Relaxed structures: Fm-3m RbBr(100) on Aea2 Si2CN4(100)

3 cells of RbBr(100) on 2 of Si2CN4(100), with [011] along [001]; the film is strained by −0.3% and −4.2% in the plane and +0.5% along its normal. The learned potential PET-MAD placed the film on the substrate, for up to three pairs of terminations. DFT then relaxed up to 6 Å on each side of the interface, with the rest of the substrate held and the rest of the film rigid, and the same atoms of each slab alone.

The interface (18 Br, 14 C, 56 N, 18 Rb and 28 Si atoms), relaxed in r2SCAN+rVV10:
134
Lattice="4.8351 0 0 0 13.9368 0 0 0 50.4" pbc="T T F"
N 4.102 2.68 6.578
N 1.685 9.649 6.578
N 1.886 0.836 7.003
C 4.548 6.603 7.034
N 4.304 7.804 7.003
C 2.13 13.571 7.034
Si 2.612 2.332 7.071
N 4.683 5.425 7.064
Si 0.195 9.3 7.071
N 2.265 12.393 7.064
Si 4.814 3.79 7.594
Si 2.396 10.758 7.594
N 1.663 3.497 7.87
N 4.08 10.465 7.87
N 4.098 3.741 9.209
N 1.68 10.709 9.209
Si 2.419 4.102 9.328
Si 0.001 11.07 9.328
N 2.147 5.763 9.511
N 4.565 12.732 9.511
C 2.201 6.93 9.811
C 4.618 13.898 9.811
N 4.607 1.131 10.097
N 2.189 8.1 10.097
Si 0.004 2.788 10.437
Si 2.422 9.756 10.437
N 1.672 3.189 10.596
N 4.089 10.158 10.596
N 4.098 3.167 11.947
N 1.681 10.136 11.947
Si 2.423 2.816 12.102
Si 0.005 9.784 12.102
N 2.144 1.196 12.486
N 4.561 8.164 12.486
C 2.175 0 12.627
C 4.593 6.968 12.627
N 4.561 5.772 12.768
N 2.144 12.741 12.768
Si 0.005 4.153 13.153
Si 2.423 11.121 13.153
N 1.681 3.801 13.307
N 4.098 10.769 13.307
N 4.098 3.801 14.671
N 1.681 10.769 14.671
Si 2.423 4.153 14.825
Si 0.005 11.121 14.825
N 2.144 5.772 15.21
N 4.561 12.741 15.21
C 4.593 0 15.351
C 2.175 6.968 15.351
N 4.561 1.196 15.492
N 2.144 8.164 15.492
Si 0.005 2.816 15.876
Si 2.423 9.784 15.876
N 1.681 3.167 16.031
N 4.098 10.136 16.031
N 4.098 3.167 17.394
N 1.681 10.136 17.394
Si 2.423 2.816 17.548
Si 0.005 9.784 17.548
N 2.144 1.196 17.933
N 4.561 8.164 17.933
C 2.175 0 18.074
C 4.593 6.968 18.074
N 4.561 5.772 18.215
N 2.144 12.741 18.215
Si 0.005 4.153 18.6
Si 2.423 11.121 18.6
N 1.681 3.801 18.754
N 4.098 10.769 18.754
N 4.071 3.797 20.095
N 1.685 10.779 20.127
Si 2.436 4.306 20.233
Si 0.008 11.127 20.27
N 2.263 5.967 20.395
N 4.577 12.783 20.608
C 4.761 0.026 20.711
N 0.088 1.221 20.796
C 2.216 7.104 20.797
N 2.118 8.235 21.19
Si 0.047 2.821 21.255
Si 2.426 9.895 21.424
N 4.112 10.191 21.499
N 1.616 3.552 21.601
N 4.221 3.259 22.775
N 1.675 10.377 22.908
N 0.097 5.97 23.005
N 2.391 1.262 23.116
Si 2.587 2.957 23.132
Si 4.827 10.03 23.093
Si 0.646 4.4 23.179
C 0.02 7.162 23.238
N 4.694 8.328 23.479
C 2.247 0.148 23.554
N 2.062 12.966 23.98
Si 2.527 11.317 24.084
N 1.81 3.921 24.232
N 4.119 10.991 24.226
Br 1.803 10.889 26.303
Rb 4.391 13.362 26.298
Rb 4.216 8.554 26.497
Rb 4.268 3.98 26.56
Br 1.946 1.552 26.816
Br 1.812 6.406 26.754
Br 4.327 13.24 29.923
Br 4.32 8.706 29.978
Rb 1.904 1.67 30.076
Br 4.318 4.004 30.066
Rb 1.899 6.324 30.054
Rb 1.908 10.988 30.057
Br 1.902 1.685 33.468
Rb 4.32 4.007 33.468
Br 1.902 6.33 33.468
Rb 4.32 8.653 33.468
Br 1.902 10.976 33.468
Rb 4.32 13.299 33.468
Rb 1.902 1.685 36.912
Br 4.32 4.007 36.912
Rb 1.902 6.33 36.912
Br 4.32 8.653 36.912
Rb 1.902 10.976 36.912
Br 4.32 13.299 36.912
Br 1.909 1.694 40.359
Rb 4.328 4.015 40.364
Br 1.909 6.34 40.359
Rb 4.328 8.661 40.364
Br 1.909 10.985 40.359
Rb 4.328 13.306 40.364
Rb 1.902 1.689 43.792
Br 4.317 4.014 43.789
Rb 1.902 6.334 43.792
Br 4.317 8.66 43.789
Rb 1.902 10.98 43.792
Br 4.317 13.305 43.789

The strained slab of Fm-3m RbBr(100) alone (18 Br and 18 Rb atoms), relaxed in r2SCAN+rVV10:
36
Lattice="4.8351 0 0 0 13.9368 0 0 0 30.24" pbc="T T F"
Br 1.897 1.712 6.529
Rb 4.315 4.029 6.526
Br 1.897 6.354 6.519
Rb 4.317 8.676 6.513
Br 1.895 10.997 6.525
Rb 4.314 13.322 6.515
Rb 1.903 6.347 9.947
Rb 1.899 1.695 9.96
Br 4.316 4.025 9.955
Br 4.323 8.67 9.951
Rb 1.903 10.991 9.951
Br 4.317 13.314 9.954
Br 1.9 1.691 13.402
Rb 4.317 4.014 13.402
Br 1.9 6.336 13.402
Rb 4.317 8.659 13.402
Br 1.9 10.982 13.402
Rb 4.317 13.305 13.402
Rb 1.9 1.691 16.846
Br 4.317 4.014 16.846
Rb 1.9 6.336 16.846
Br 4.317 8.659 16.846
Rb 1.9 10.982 16.846
Br 4.317 13.305 16.846
Br 1.907 1.7 20.293
Rb 4.326 4.021 20.299
Br 1.907 6.346 20.293
Rb 4.326 8.667 20.299
Br 1.907 10.991 20.293
Rb 4.326 13.313 20.299
Rb 1.899 1.695 23.727
Br 4.315 4.02 23.724
Rb 1.899 6.341 23.727
Br 4.315 8.666 23.724
Rb 1.899 10.986 23.727
Br 4.315 13.311 23.724
